Relaxed structures from a DFT study of CH3N(CH3)CH2CHN(CH3)CH3 adsorbed on Si-terminated NiSi2(111)

They can include metastable forms and reference structures, such as a clean host or a free molecule. Learned potentials proposed many of the starting structures, and made any amorphous part.

A slab (C6H15N2Ni36Si72), relaxed in rev-vdW-DF2 with the first 54 atoms held:
131
Lattice="11.5344 0 0 -5.7672 9.9891 0 0 0 27.5" pbc="T T F"
Si 0 2.22 6
Si 3.845 2.22 6
Si 7.69 2.22 6
Si -1.922 5.55 6
Si 1.922 5.55 6
Si 5.767 5.55 6
Si -3.845 8.879 6
Si 0 8.879 6
Si 3.845 8.879 6
Ni 1.922 1.11 6.785
Ni 5.767 1.11 6.785
Ni 9.612 1.11 6.785
Ni 0 4.44 6.785
Ni 3.845 4.44 6.785
Ni 7.69 4.44 6.785
Ni -1.922 7.769 6.785
Ni 1.922 7.769 6.785
Ni 5.767 7.769 6.785
Si 0 0 7.57
Si 3.845 0 7.57
Si 7.69 0 7.57
Si -1.922 3.33 7.57
Si 1.922 3.33 7.57
Si 5.767 3.33 7.57
Si -3.845 6.659 7.57
Si 0 6.659 7.57
Si 3.845 6.659 7.57
Si 1.922 1.11 9.139
Si 5.767 1.11 9.139
Si 9.612 1.11 9.139
Si 0 4.44 9.139
Si 3.845 4.44 9.139
Si 7.69 4.44 9.139
Si -1.922 7.769 9.139
Si 1.922 7.769 9.139
Si 5.767 7.769 9.139
Ni 0 0 9.924
Ni 3.845 0 9.924
Ni 7.69 0 9.924
Ni -1.922 3.33 9.924
Ni 1.922 3.33 9.924
Ni 5.767 3.33 9.924
Ni -3.845 6.659 9.924
Ni 0 6.659 9.924
Ni 3.845 6.659 9.924
Si 0 2.22 10.709
Si 3.845 2.22 10.709
Si 7.69 2.22 10.709
Si -1.922 5.55 10.709
Si 1.922 5.55 10.709
Si 5.767 5.55 10.709
Si -3.845 8.879 10.709
Si 0 8.879 10.709
Si 3.845 8.879 10.709
Si -1.893 3.308 12.278
Si 1.956 3.31 12.275
Si 5.802 3.311 12.276
Si -3.811 6.64 12.271
Si 0.034 6.644 12.277
Si 3.883 6.651 12.267
Si -5.746 9.967 12.274
Si -1.892 9.972 12.276
Si 1.952 9.975 12.276
Ni 1.976 5.541 13.041
Ni 0.029 2.188 13.057
Ni 3.882 2.202 13.062
Ni 7.725 2.201 13.07
Ni -1.892 5.53 13.063
Ni 5.806 5.535 13.058
Ni -3.819 8.856 13.056
Ni 0.036 8.862 13.06
Ni 3.865 8.862 13.086
Si 1.958 1.085 13.838
Si 0.048 4.419 13.782
Si 3.889 4.423 13.839
Si -1.887 7.752 13.842
Si 5.795 7.751 13.85
Si 5.807 1.089 13.857
Si 9.645 1.095 13.876
Si 7.725 4.418 13.851
Si 1.947 7.746 13.883
Si 3.893 2.192 15.438
Si 2.014 5.52 15.42
Si 5.833 5.529 15.434
Si -3.798 8.838 15.431
Si 0.049 2.188 15.454
Si 7.735 2.192 15.476
Si -1.866 5.501 15.462
Si 0.046 8.865 15.451
Si 3.858 8.868 15.47
Ni 0.104 4.412 16.035
Ni 1.978 1.064 16.143
Ni 3.924 4.415 16.149
Ni -1.869 7.728 16.144
Ni 5.808 1.084 16.168
Ni 9.653 1.109 16.193
Ni 7.753 4.412 16.157
Ni 1.934 7.726 16.213
Ni 5.793 7.753 16.155
Si 1.98 3.3 16.859
Si 5.824 3.309 16.877
Si -3.815 6.637 16.876
Si 0.014 6.557 16.904
Si 3.881 6.631 16.883
Si -5.722 9.973 16.871
Si -1.882 9.951 16.87
Si 1.962 9.964 16.927
Si -1.806 3.37 16.983
H -2.293 5.765 18.729
H -0.252 3.482 18.913
C -1.309 3.793 18.897
N -0.254 6.221 18.926
H 1.348 4.819 19.003
H 7.656 2.581 19.101
C -1.419 5.303 19.221
H -1.54 7.893 19.169
H 9.674 1.02 19.288
H 0.208 8.264 19.263
H 1.78 6.5 19.408
C 1.012 5.725 19.525
C -0.572 7.541 19.545
C 8.106 3.146 19.947
H 7.778 4.192 19.858
N 9.558 3.055 19.962
C 10.009 1.68 20.113
H -0.426 1.649 20.151
H -1.582 5.369 20.313
H 0.85 5.508 20.593
H -0.605 7.431 20.641
H 7.705 2.732 20.885
H 9.614 1.278 21.059

A slab (C6H15N2Ni36Si72), relaxed in rev-vdW-DF2 with the first 54 atoms held:
131
Lattice="11.5344 0 0 -5.7672 9.9891 0 0 0 27.5" pbc="T T F"
Si 0 2.22 6
Si 3.845 2.22 6
Si 7.69 2.22 6
Si -1.922 5.55 6
Si 1.922 5.55 6
Si 5.767 5.55 6
Si -3.845 8.879 6
Si 0 8.879 6
Si 3.845 8.879 6
Ni 1.922 1.11 6.785
Ni 5.767 1.11 6.785
Ni 9.612 1.11 6.785
Ni 0 4.44 6.785
Ni 3.845 4.44 6.785
Ni 7.69 4.44 6.785
Ni -1.922 7.769 6.785
Ni 1.922 7.769 6.785
Ni 5.767 7.769 6.785
Si 0 0 7.57
Si 3.845 0 7.57
Si 7.69 0 7.57
Si -1.922 3.33 7.57
Si 1.922 3.33 7.57
Si 5.767 3.33 7.57
Si -3.845 6.659 7.57
Si 0 6.659 7.57
Si 3.845 6.659 7.57
Si 1.922 1.11 9.139
Si 5.767 1.11 9.139
Si 9.612 1.11 9.139
Si 0 4.44 9.139
Si 3.845 4.44 9.139
Si 7.69 4.44 9.139
Si -1.922 7.769 9.139
Si 1.922 7.769 9.139
Si 5.767 7.769 9.139
Ni 0 0 9.924
Ni 3.845 0 9.924
Ni 7.69 0 9.924
Ni -1.922 3.33 9.924
Ni 1.922 3.33 9.924
Ni 5.767 3.33 9.924
Ni -3.845 6.659 9.924
Ni 0 6.659 9.924
Ni 3.845 6.659 9.924
Si 0 2.22 10.709
Si 3.845 2.22 10.709
Si 7.69 2.22 10.709
Si -1.922 5.55 10.709
Si 1.922 5.55 10.709
Si 5.767 5.55 10.709
Si -3.845 8.879 10.709
Si 0 8.879 10.709
Si 3.845 8.879 10.709
Si -1.882 3.322 12.265
Si 1.957 3.31 12.271
Si 5.801 3.313 12.276
Si -3.815 6.642 12.275
Si 0.023 6.634 12.275
Si 3.876 6.639 12.277
Si -5.733 9.969 12.276
Si -1.893 9.965 12.278
Si 1.957 9.968 12.274
Ni 7.747 2.213 13.037
Ni 0.039 2.206 13.058
Ni 3.875 2.199 13.063
Ni -1.902 5.53 13.089
Ni 1.951 5.523 13.06
Ni 5.803 5.528 13.061
Ni 0.031 8.844 13.054
Ni -3.811 8.857 13.068
Ni 3.882 8.859 13.062
Si 1.957 1.086 13.846
Si 5.819 1.089 13.768
Si 9.657 1.093 13.836
Si 3.882 4.42 13.849
Si 1.958 7.741 13.841
Si 0.028 4.421 13.855
Si 7.715 4.416 13.89
Si 5.806 7.743 13.858
Si -1.889 7.753 13.873
Si 0.066 2.199 15.434
Si 7.784 2.192 15.415
Si 1.969 5.503 15.439
Si 0.052 8.839 15.448
Si 3.892 8.846 15.438
Si 3.902 2.17 15.46
Si -1.908 5.533 15.475
Si 5.814 5.529 15.456
Si -3.805 8.844 15.473
Ni 5.878 1.08 16.014
Ni 1.982 1.079 16.149
Ni 9.691 1.084 16.145
Ni 1.977 7.716 16.147
Ni 0.027 4.421 16.164
Ni 3.9 4.391 16.155
Ni 7.7 4.393 16.224
Ni 5.806 7.736 16.169
Ni -1.883 7.763 16.186
Si 1.981 9.957 16.848
Si 3.958 0.033 16.941
Si 5.779 3.211 16.915
Si -1.886 3.296 16.882
Si 1.957 3.3 16.884
Si -3.799 6.637 16.938
Si 0.036 6.647 16.889
Si 3.887 6.615 16.875
Si -5.712 9.963 16.871
H 5.497 0.051 18.824
C 4.447 0.391 18.816
H 3.465 2.358 18.836
N 5.513 2.826 18.948
H 7.111 1.42 19.002
H 1.841 0.158 19.098
C 4.371 1.879 19.25
H 4.225 4.492 19.209
H 5.971 4.862 19.326
H 7.561 3.104 19.377
C 6.791 2.334 19.52
C 5.19 4.133 19.587
N -2.037 9.498 19.733
C -3.41 9.865 20.027
H 4.266 1.902 20.352
H -3.935 9.001 20.463
H 6.657 2.13 20.596
H -0.304 8.717 20.618
H 2.262 0.724 20.744
H 5.148 4.006 20.681
C -1.281 9.126 20.914
H -1.829 8.346 21.465
H -1.108 9.973 21.621
